Relaxed structures from a DFT study of C2H4 adsorbed on Mo(111)

They can include metastable forms and reference structures, such as a clean host or a free molecule. Learned potentials proposed many of the starting structures, and made any amorphous part.

A slab (C2H4Mo84), relaxed in rev-vdW-DF2 with the first 42 atoms held:
90
Lattice="11.7814 0 0 -5.8907 10.203 0 0 0 25" pbc="T T F"
Mo 9.257 0.486 6
Mo 1.683 1.943 6
Mo 5.891 3.401 6
Mo -1.683 4.859 6
Mo 2.525 6.316 6
Mo 6.732 7.774 6
Mo -0.841 9.231 6
Mo 6.732 0.972 6.909
Mo -0.841 2.429 6.909
Mo 3.366 3.887 6.909
Mo 7.574 5.344 6.909
Mo 0 6.802 6.909
Mo 4.208 8.26 6.909
Mo -3.366 9.717 6.909
Mo 0 0 7.818
Mo 4.208 1.458 7.818
Mo 8.415 2.915 7.818
Mo 0.842 4.373 7.818
Mo 5.049 5.83 7.818
Mo -2.525 7.288 7.818
Mo 1.683 8.745 7.818
Mo 9.257 0.486 8.727
Mo 1.683 1.943 8.727
Mo 5.891 3.401 8.727
Mo -1.683 4.859 8.727
Mo 2.525 6.316 8.727
Mo 6.732 7.774 8.727
Mo -0.841 9.231 8.727
Mo 6.732 0.972 9.636
Mo -0.841 2.429 9.636
Mo 3.366 3.887 9.636
Mo 7.574 5.344 9.636
Mo 0 6.802 9.636
Mo 4.208 8.26 9.636
Mo -3.366 9.717 9.636
Mo 0 0 10.545
Mo 4.208 1.458 10.545
Mo 8.415 2.915 10.545
Mo 0.842 4.373 10.545
Mo 5.049 5.83 10.545
Mo -2.525 7.288 10.545
Mo 1.683 8.745 10.545
Mo 9.256 0.486 11.461
Mo 1.682 1.946 11.459
Mo 5.892 3.401 11.469
Mo -1.683 4.858 11.471
Mo 2.523 6.32 11.469
Mo 6.734 7.77 11.467
Mo -0.841 9.231 11.47
Mo 6.725 0.968 12.353
Mo -0.847 2.431 12.386
Mo 3.364 3.88 12.397
Mo 7.576 5.33 12.407
Mo 0.005 6.804 12.406
Mo 4.207 8.252 12.389
Mo -3.363 9.714 12.398
Mo 4.207 1.456 13.292
Mo 8.393 2.887 13.314
Mo 0.835 4.377 13.292
Mo 5.045 5.834 13.299
Mo -2.529 7.28 13.299
Mo 1.672 8.773 13.311
Mo -5.886 10.196 13.289
Mo 9.269 0.478 14.201
Mo 1.665 1.946 14.262
Mo 5.882 3.4 14.258
Mo -1.699 4.857 14.292
Mo 2.512 6.324 14.285
Mo 6.728 7.766 14.284
Mo -0.845 9.228 14.267
Mo -0.856 2.416 15.015
Mo 3.363 3.87 15.022
Mo 7.571 5.313 15.041
Mo 0.012 6.821 15.04
Mo 4.197 8.271 15.024
Mo -3.358 9.726 15.024
Mo 6.689 0.972 15.118
Mo 0.828 4.369 15.739
Mo 5.04 5.831 15.74
Mo -2.526 7.271 15.742
Mo -5.884 10.2 15.741
Mo 4.19 1.453 15.794
Mo 8.472 2.894 15.791
Mo 1.745 8.741 15.796
C 7.37 0.826 17.184
C 5.909 1.125 17.33
H 8.068 1.581 17.637
H 1.827 10.066 17.651
H 5.336 0.305 17.8
H 5.703 2.098 17.812

A slab (C2H4Mo84), relaxed in rev-vdW-DF2 with the first 42 atoms held:
90
Lattice="11.7814 0 0 -5.8907 10.203 0 0 0 25" pbc="T T F"
Mo 9.257 0.486 6
Mo 1.683 1.943 6
Mo 5.891 3.401 6
Mo -1.683 4.859 6
Mo 2.525 6.316 6
Mo 6.732 7.774 6
Mo -0.841 9.231 6
Mo 6.732 0.972 6.909
Mo -0.841 2.429 6.909
Mo 3.366 3.887 6.909
Mo 7.574 5.344 6.909
Mo 0 6.802 6.909
Mo 4.208 8.26 6.909
Mo -3.366 9.717 6.909
Mo 0 0 7.818
Mo 4.208 1.458 7.818
Mo 8.415 2.915 7.818
Mo 0.842 4.373 7.818
Mo 5.049 5.83 7.818
Mo -2.525 7.288 7.818
Mo 1.683 8.745 7.818
Mo 9.257 0.486 8.727
Mo 1.683 1.943 8.727
Mo 5.891 3.401 8.727
Mo -1.683 4.859 8.727
Mo 2.525 6.316 8.727
Mo 6.732 7.774 8.727
Mo -0.841 9.231 8.727
Mo 6.732 0.972 9.636
Mo -0.841 2.429 9.636
Mo 3.366 3.887 9.636
Mo 7.574 5.344 9.636
Mo 0 6.802 9.636
Mo 4.208 8.26 9.636
Mo -3.366 9.717 9.636
Mo 0 0 10.545
Mo 4.208 1.458 10.545
Mo 8.415 2.915 10.545
Mo 0.842 4.373 10.545
Mo 5.049 5.83 10.545
Mo -2.525 7.288 10.545
Mo 1.683 8.745 10.545
Mo 9.255 0.488 11.46
Mo 1.685 1.945 11.465
Mo 5.894 3.405 11.47
Mo -1.686 4.861 11.466
Mo 2.525 6.318 11.46
Mo 6.736 7.772 11.468
Mo -0.845 9.229 11.471
Mo 6.734 0.973 12.397
Mo -0.843 2.426 12.393
Mo 3.371 3.889 12.396
Mo 7.573 5.344 12.377
Mo -0.009 6.8 12.392
Mo 4.207 8.249 12.389
Mo -3.367 9.711 12.399
Mo 11.775 0.004 13.29
Mo 4.204 1.456 13.294
Mo 8.408 2.932 13.298
Mo 0.841 4.367 13.29
Mo 5.062 5.83 13.299
Mo -2.554 7.257 13.32
Mo 1.675 8.745 13.284
Mo 9.255 0.478 14.259
Mo 1.683 1.947 14.282
Mo 5.893 3.41 14.266
Mo -1.688 4.848 14.252
Mo 2.505 6.32 14.261
Mo 6.716 7.775 14.255
Mo -0.853 9.227 14.29
Mo 6.743 0.984 15.028
Mo -0.855 2.43 15.021
Mo 3.376 3.902 15.03
Mo -0.011 6.787 15.017
Mo 4.198 8.248 15.015
Mo -3.385 9.712 15.024
Mo 7.53 5.295 15.178
Mo 11.769 0.008 15.739
Mo 4.202 1.45 15.735
Mo 0.845 4.378 15.741
Mo 1.675 8.738 15.735
Mo 8.44 2.858 15.803
Mo 4.981 5.853 15.804
Mo -2.474 7.356 15.763
C 7.834 4.522 17.325
C 6.701 5.484 17.323
H 7.504 3.502 17.678
H 5.746 4.994 17.67
H 8.724 4.837 17.887
H 6.868 6.415 17.881

A slab (C2H4Mo84), relaxed in rev-vdW-DF2 with the first 42 atoms held:
90
Lattice="11.7814 0 0 -5.8907 10.203 0 0 0 25" pbc="T T F"
Mo 9.257 0.486 6
Mo 1.683 1.943 6
Mo 5.891 3.401 6
Mo -1.683 4.859 6
Mo 2.525 6.316 6
Mo 6.732 7.774 6
Mo -0.841 9.231 6
Mo 6.732 0.972 6.909
Mo -0.841 2.429 6.909
Mo 3.366 3.887 6.909
Mo 7.574 5.344 6.909
Mo 0 6.802 6.909
Mo 4.208 8.26 6.909
Mo -3.366 9.717 6.909
Mo 0 0 7.818
Mo 4.208 1.458 7.818
Mo 8.415 2.915 7.818
Mo 0.842 4.373 7.818
Mo 5.049 5.83 7.818
Mo -2.525 7.288 7.818
Mo 1.683 8.745 7.818
Mo 9.257 0.486 8.727
Mo 1.683 1.943 8.727
Mo 5.891 3.401 8.727
Mo -1.683 4.859 8.727
Mo 2.525 6.316 8.727
Mo 6.732 7.774 8.727
Mo -0.841 9.231 8.727
Mo 6.732 0.972 9.636
Mo -0.841 2.429 9.636
Mo 3.366 3.887 9.636
Mo 7.574 5.344 9.636
Mo 0 6.802 9.636
Mo 4.208 8.26 9.636
Mo -3.366 9.717 9.636
Mo 0 0 10.545
Mo 4.208 1.458 10.545
Mo 8.415 2.915 10.545
Mo 0.842 4.373 10.545
Mo 5.049 5.83 10.545
Mo -2.525 7.288 10.545
Mo 1.683 8.745 10.545
Mo 9.256 0.486 11.461
Mo 1.68 1.945 11.465
Mo 5.89 3.405 11.468
Mo -1.688 4.86 11.468
Mo 2.528 6.315 11.468
Mo 6.732 7.77 11.467
Mo -0.841 9.231 11.461
Mo 6.735 0.972 12.39
Mo -0.85 2.428 12.396
Mo 3.365 3.886 12.401
Mo 7.566 5.342 12.38
Mo -0.008 6.798 12.396
Mo 4.208 8.247 12.393
Mo -3.369 9.711 12.393
Mo -0.003 0.006 13.292
Mo 4.198 1.453 13.29
Mo 8.399 2.93 13.297
Mo 0.837 4.372 13.293
Mo 5.081 5.822 13.322
Mo -2.543 7.275 13.297
Mo 1.681 8.74 13.285
Mo 9.251 0.471 14.264
Mo 1.668 1.95 14.283
Mo 5.883 3.393 14.26
Mo -1.705 4.858 14.264
Mo 2.521 6.315 14.29
Mo 6.73 7.779 14.256
Mo -0.845 9.236 14.255
Mo 6.734 0.974 15.015
Mo -0.871 2.43 15.03
Mo 3.368 3.875 15.026
Mo -0.027 6.806 15.025
Mo 4.21 8.261 15.02
Mo -3.371 9.705 15.018
Mo 7.625 5.33 15.182
Mo 11.76 0.001 15.742
Mo 4.187 1.44 15.739
Mo 0.832 4.377 15.735
Mo 1.673 8.745 15.737
Mo 8.417 2.852 15.801
Mo 4.951 5.849 15.764
Mo -2.506 7.341 15.801
C 7.877 4.522 17.327
C 8.145 5.986 17.328
H 8.779 3.944 17.678
H -2.589 6.207 17.682
H 6.987 4.205 17.887
H 7.426 6.599 17.889
